Relaxed structures from a DFT study of a 3-layer stack of MoSi2N4 in AbBcBbA CaAbAaC AbBcBbA stacking; sites lettered from the bottom, anions in capitals

They can include metastable forms, forms that only their symmetry keeps from distorting, and reference structures, such as a clean host or a free molecule. Many lattices were held, and may come from another functional.

A free-standing sheet (3 Mo, 12 N and 6 Si atoms), relaxed in r2SCAN+rVV10:
21
Lattice="2.5036 -1.4454 0 2.5036 1.4454 0 0 0 42" pbc="T T F"
N 0 0 7.585
Si 1.669 0 8.08
N 1.669 0 9.815
Mo 3.338 0 11.061
N 1.669 0 12.308
Si 1.669 0 14.042
N 0 0 14.535
N 3.338 0 17.527
Si 0 0 18.019
N 0 0 19.754
Mo 1.669 0 21
N 0 0 22.246
Si 0 0 23.981
N 3.338 0 24.473
N 0 0 27.465
Si 1.669 0 27.958
N 1.669 0 29.692
Mo 3.338 0 30.939
N 1.669 0 32.185
Si 1.669 0 33.92
N 0 0 34.415

A free-standing sheet (3 Mo, 12 N and 6 Si atoms), relaxed in rev-vdW-DF2:
21
Lattice="2.5144 -1.4517 0 2.5144 1.4517 0 0 0 42" pbc="T T F"
N 0 0 7.529
Si 1.676 0 8.031
N 1.676 0 9.776
Mo 3.353 0 11.022
N 1.676 0 12.268
Si 1.676 0 14.013
N 0 0 14.514
N 3.353 0 17.509
Si 0 0 18.009
N 0 0 19.754
Mo 1.676 0 21
N 0 0 22.246
Si 0 0 23.991
N 3.353 0 24.491
N 0 0 27.486
Si 1.676 0 27.987
N 1.676 0 29.732
Mo 3.353 0 30.978
N 1.676 0 32.224
Si 1.676 0 33.969
N 0 0 34.471

A free-standing sheet (3 Mo, 12 N and 6 Si atoms), relaxed in optB86b-vdW:
21
Lattice="2.5139 -1.4514 0 2.5139 1.4514 0 0 0 42" pbc="T T F"
N 0 0 7.528
Si 1.676 0 8.032
N 1.676 0 9.778
Mo 3.352 0 11.024
N 1.676 0 12.27
Si 1.676 0 14.015
N 0 0 14.519
N 3.352 0 17.506
Si 0 0 18.009
N 0 0 19.754
Mo 1.676 0 21
N 0 0 22.246
Si 0 0 23.991
N 3.352 0 24.494
N 0 0 27.481
Si 1.676 0 27.985
N 1.676 0 29.73
Mo 3.352 0 30.976
N 1.676 0 32.222
Si 1.676 0 33.968
N 0 0 34.472

A free-standing sheet (3 Mo, 12 N and 6 Si atoms), relaxed in LDA:
21
Lattice="2.4929 -1.4392 0 2.4929 1.4392 0 0 0 42" pbc="T T F"
N 0 0 7.631
Si 1.662 0 8.126
N 1.662 0 9.858
Mo 3.324 0 11.089
N 1.662 0 12.32
Si 1.662 0 14.052
N 0 0 14.547
N 3.324 0 17.543
Si 0 0 18.037
N 0 0 19.769
Mo 1.662 0 21
N 0 0 22.231
Si 0 0 23.963
N 3.324 0 24.457
N 0 0 27.453
Si 1.662 0 27.948
N 1.662 0 29.68
Mo 3.324 0 30.911
N 1.662 0 32.142
Si 1.662 0 33.874
N 0 0 34.369
